Relaxed structures: LaPt5Sb

One point defect at a time was put into LaPt5Sb: La vacancy (20-fold site); Pt vacancy (11-fold site). The perfect cell has 42 atoms. Its lattice was held, and the atoms relaxed.

LaPt5Sb (P-1), relaxed in r2SCAN:
{"group": "P-1", "cell": {"a": 5.405, "b": 5.405, "c": 10.877, "alpha": 75.61, "beta": 75.61, "gamma": 60.0}, "sites": [["La", "1a", 0, 0, 0], ["La", "1h", 0.5, 0.5, 0.5], ["Pt", "2i", 0.0213, 0.5745, 0.2798], ["Pt", "2i", 0.1244, 0.0206, 0.28], ["Pt", "2i", 0.1659, 0.166, 0.5025], ["Pt", "2i", 0.3132, 0.312, 0.0612], ["Pt", "2i", 0.425, 0.8759, 0.7201], ["Sb", "2i", 0.394, 0.3945, 0.8172]]}

LaPt5Sb (P-1), relaxed in PBEsol:
{"group": "P-1", "cell": {"a": 5.362, "b": 5.362, "c": 10.805, "alpha": 75.63, "beta": 75.63, "gamma": 60.0}, "sites": [["La", "1a", 0, 0, 0], ["La", "1h", 0.5, 0.5, 0.5], ["Pt", "2i", 0.0242, 0.5742, 0.2806], ["Pt", "2i", 0.1209, 0.0233, 0.281], ["Pt", "2i", 0.166, 0.1663, 0.5022], ["Pt", "2i", 0.3128, 0.3109, 0.0628], ["Pt", "2i", 0.4252, 0.8796, 0.7192], ["Sb", "2i", 0.3939, 0.3945, 0.8177]]}

A neutral La vacancy (20-fold site) in LaPt5Sb (P-1), 42-atom cell, relaxed in r2SCAN:
{"group": "P-1", "cell": {"a": 9.363, "b": 9.363, "c": 10.877, "alpha": 81.75, "beta": 73.33, "gamma": 60.0}, "sites": [["La", "1a", 0, 0, 0], ["La", "2i", 0.1693, 0.6663, 0.4938], ["La", "2i", 0.345, 0.3155, 0.0012], ["Pt", "2i", 0.0017, 0.3495, 0.9411], ["Pt", "2i", 0.0522, 0.0348, 0.2907], ["Pt", "2i", 0.0556, 0.1847, 0.724], ["Pt", "2i", 0.0573, 0.4805, 0.2928], ["Pt", "2i", 0.1829, 0.0036, 0.5023], ["Pt", "2i", 0.1936, 0.3105, 0.4957], ["Pt", "2i", 0.2703, 0.3064, 0.7276], ["Pt", "2i", 0.2725, 0.851, 0.7186], ["Pt", "2i", 0.2749, 0.1495, 0.2756], ["Pt", "2i", 0.2998, 0.0055, 0.0555], ["Pt", "2i", 0.3391, 0.6537, 0.9322], ["Pt", "2i", 0.3914, 0.8148, 0.2723], ["Pt", "2i", 0.3953, 0.3638, 0.2743], ["Pt", "2i", 0.3995, 0.5159, 0.7007], ["Pt", "2i", 0.4971, 0.3059, 0.5064], ["Sb", "2i", 0.0648, 0.6625, 0.8118], ["Sb", "2i", 0.2755, 0.662, 0.1764], ["Sb", "2i", 0.3943, 0.0014, 0.8044]]}

A neutral La vacancy (20-fold site) in LaPt5Sb (P-1), 42-atom cell, relaxed in PBEsol:
{"group": "P-1", "cell": {"a": 9.287, "b": 9.287, "c": 10.805, "alpha": 81.76, "beta": 73.35, "gamma": 60.0}, "sites": [["La", "1a", 0, 0, 0], ["La", "2i", 0.1691, 0.6671, 0.494], ["La", "2i", 0.3437, 0.3152, 0.0009], ["Pt", "2i", 0.0026, 0.3498, 0.94], ["Pt", "2i", 0.0529, 0.0311, 0.2951], ["Pt", "2i", 0.0571, 0.4828, 0.2937], ["Pt", "2i", 0.0589, 0.1826, 0.7245], ["Pt", "2i", 0.1872, 0.0018, 0.5027], ["Pt", "2i", 0.1905, 0.312, 0.4971], ["Pt", "2i", 0.2701, 0.3079, 0.7271], ["Pt", "2i", 0.2702, 0.848, 0.7215], ["Pt", "2i", 0.2713, 0.152, 0.276], ["Pt", "2i", 0.2963, 0.0051, 0.059], ["Pt", "2i", 0.3482, 0.6491, 0.9319], ["Pt", "2i", 0.3928, 0.8172, 0.2737], ["Pt", "2i", 0.394, 0.3626, 0.2769], ["Pt", "2i", 0.4038, 0.5134, 0.6998], ["Pt", "2i", 0.4981, 0.3056, 0.5051], ["Sb", "2i", 0.065, 0.6637, 0.8118], ["Sb", "2i", 0.2757, 0.6633, 0.1772], ["Sb", "2i", 0.3942, 0.0005, 0.8068]]}

A neutral Pt vacancy (11-fold site) in LaPt5Sb (P-1), 42-atom cell, relaxed in r2SCAN:
41
Lattice="-8.1082 -4.6813 0 8.1082 -4.6813 0 2.7027 1.5604 10.4193" pbc="T T T"
La 2.743 -4.815 0.04
La -2.708 -4.625 0.015
Pt 5.241 -3.028 0.641
Pt -5.406 -3.176 0.659
Pt 0.223 -3.005 0.683
Sb -0.115 -6.253 1.912
Sb 2.573 -1.569 1.908
Sb -2.403 -1.577 1.959
Pt -1.217 -3.989 2.835
Pt 6.86 -3.837 2.785
Pt -3.064 -6.216 2.93
Pt 2.362 -6.236 2.917
Pt 4.146 -4.184 2.922
Pt -6.663 -4.142 2.939
Pt -3.937 -3.619 2.931
Pt 1.473 -3.656 3.013
Pt 8.078 -4.679 5.116
Pt -2.653 -4.648 5.148
La -0.014 -6.254 5.212
Pt 2.701 -4.705 5.193
Pt 5.426 -3.155 5.198
Pt -5.417 -3.142 5.239
Pt -0.036 -3.082 5.208
La -2.69 -1.558 5.213
La 2.689 -1.558 5.22
Pt 5.692 -1.582 7.432
Pt 3.012 -6.247 7.502
Pt -4.175 -4.14 7.496
Pt 1.222 -4.136 7.488
Pt 6.635 -4.145 7.512
Pt -1.462 -3.675 7.533
Pt 3.928 -3.645 7.507
Pt 9.34 -3.649 7.522
Pt 0.3 -1.567 7.5
Sb -0.016 -6.225 8.513
Sb -2.678 -1.576 8.522
Sb 2.723 -1.539 8.54
Pt -2.714 -4.823 9.773
Pt 2.661 -4.663 9.787
Pt 0.045 0.003 9.821
La 2.695 -7.733 10.388

A neutral Pt vacancy (11-fold site) in LaPt5Sb (P-1), 42-atom cell, relaxed in PBEsol:
41
Lattice="-8.0425 -4.6433 0 8.0425 -4.6433 0 2.6808 1.5478 10.3522" pbc="T T T"
La 2.705 -4.751 0.041
La -2.686 -4.602 0.018
Pt -5.357 -3.141 0.672
Pt 0.168 -2.971 0.695
Pt 5.241 -3.047 0.651
Sb -0.104 -6.205 1.897
Sb -2.365 -1.569 1.946
Sb 2.579 -1.552 1.895
Pt -1.216 -3.962 2.848
Pt 6.803 -3.819 2.803
Pt -2.988 -6.172 2.909
Pt 2.371 -6.184 2.9
Pt -6.619 -4.102 2.925
Pt 4.105 -4.13 2.906
Pt -3.909 -3.61 2.919
Pt 1.448 -3.633 2.987
Pt -2.639 -4.616 5.124
Pt -0.024 -0.019 5.094
La -0.013 -6.198 5.177
La 5.36 -6.189 5.183
Pt 2.677 -4.661 5.157
Pt -5.382 -3.113 5.197
Pt 5.384 -3.13 5.165
Pt -0.032 -3.035 5.167
La 2.676 -1.547 5.187
Pt 2.963 -6.198 7.442
Pt -4.138 -4.093 7.432
Pt 1.215 -4.085 7.424
Pt 5.627 -1.566 7.384
Pt 6.587 -4.092 7.454
Pt -1.449 -3.653 7.467
Pt 3.904 -3.633 7.45
Pt 9.27 -3.639 7.46
Pt 0.272 -1.553 7.45
Sb -0.012 -6.18 8.46
Sb -2.659 -1.555 8.472
Sb 2.693 -1.529 8.49
Pt -2.694 -4.756 9.698
Pt 2.637 -4.632 9.704
Pt 0.029 0.015 9.742
La 2.683 -7.678 10.319
